Relaxed crystal structures

Fe2Ni7 (P-31m), relaxed in r2SCAN:
{"group": "P-31m", "cell": {"a": 4.307, "c": 6.06}, "sites": [["Fe", "2c", "1/3", "2/3", 0], ["Ni", "1a", 0, 0, 0], ["Ni", "6k", 0.3368, 0, 0.332]]}

Ni5Fe4S4 (I4/m), relaxed in r2SCAN:
{"group": "I4/m", "cell": {"a": 10.168, "c": 3.359}, "sites": [["Ni", "2a", 0, 0, 0], ["Ni", "8h", 0.1651, 0.0603, 0.5], ["Fe", "8h", 0.1199, 0.2422, 0], ["S", "8h", 0.3086, 0.0988, 0]]}

Ni5Fe4Te4 (I4/m), relaxed in r2SCAN:
{"group": "I4/m", "cell": {"a": 11.224, "c": 3.548}, "sites": [["Ni", "2a", 0, 0, 0], ["Ni", "8h", 0.1433, 0.0538, 0.5], ["Fe", "8h", 0.0993, 0.2091, 0], ["Te", "8h", 0.3118, 0.1132, 0]]}

Fe3Ni6H8 (C2/m), relaxed in r2SCAN:
{"group": "I2/m", "cell": {"a": 9.266, "b": 3.487, "c": 9.284, "beta": 90.58}, "sites": [["Fe", "2a", 0, 0, 0], ["Fe", "4i", 0.1629, 0, 0.2278], ["Ni", "4i", 0.7844, 0, 0.1653], ["Ni", "4i", 0.1882, 0.5, 0.0279], ["Ni", "4i", 0.9742, 0.5, 0.1993], ["H", "4i", 0.2187, 0, 0.0161], ["H", "4i", 0.9583, 0, 0.2251], ["H", "4i", 0.2346, 0.5, 0.8434], ["H", "4i", 0.132, 0.5, 0.2913]]}

Fe2Ni2S (I4/m), relaxed in r2SCAN:
{"group": "I4/m", "cell": {"a": 13.054, "c": 3.281}, "sites": [["Fe", "8h", 0.2276, 0.1558, 0], ["Fe", "8h", 0.4091, 0.0483, 0], ["Ni", "8h", 0.2735, 0.0126, 0.5], ["Ni", "8h", 0.3204, 0.8613, 0], ["S", "8h", 0.1793, -0.0458, 0]]}

Ni5Fe4S4 (I4/m), relaxed in r2SCAN:
{"group": "I4/m", "cell": {"a": 9.75, "c": 3.696}, "sites": [["Ni", "2a", 0, 0, 0], ["Fe", "8h", 0.1636, 0.0616, 0.5], ["Ni", "8h", 0.1096, 0.2392, 0], ["S", "8h", 0.3117, 0.1142, 0]]}

Ca4Fe6Ni5 (P-62m), relaxed in r2SCAN:
{"group": "P-62m", "cell": {"a": 8.611, "c": 3.975}, "sites": [["Ca", "1b", 0, 0, 0.5], ["Ca", "3f", 0.3385, 0, 0], ["Ni", "2c", "1/3", "2/3", 0], ["Ni", "3f", 0.6629, 0, 0], ["Fe", "6k", 0.674, 0.1657, 0.5]]}

Fe4Ni5P4 (I4/m), relaxed in r2SCAN:
{"group": "I4/m", "cell": {"a": 9.858, "c": 3.349}, "sites": [["Ni", "2a", 0, 0, 0], ["Ni", "8h", 0.1671, 0.0599, 0.5], ["Fe", "8h", 0.1288, 0.2541, 0], ["P", "8h", 0.3126, 0.094, 0]]}

CaFe2Ni3 (P6/mmm), relaxed in PBEsol:
{"group": "P6/mmm", "cell": {"a": 4.973, "c": 3.836}, "sites": [["Ca", "1a", 0, 0, 0], ["Fe", "2c", "1/3", "2/3", 0], ["Ni", "3g", 0.5, 0, 0.5]]}

CaFe3Ni2 (P6/mmm), relaxed in r2SCAN:
{"group": "P6/mmm", "cell": {"a": 5.07, "c": 3.971}, "sites": [["Ca", "1a", 0, 0, 0], ["Ni", "2c", "1/3", "2/3", 0], ["Fe", "3g", 0.5, 0, 0.5]]}

Ca4Fe5Ni6 (P-62m), relaxed in r2SCAN:
{"group": "P-62m", "cell": {"a": 8.746, "c": 3.809}, "sites": [["Ca", "1b", 0, 0, 0.5], ["Ca", "3f", 0.3436, 0, 0], ["Fe", "2c", "1/3", "2/3", 0], ["Fe", "3f", 0.6658, 0, 0], ["Ni", "6k", 0.6735, 0.1673, 0.5]]}
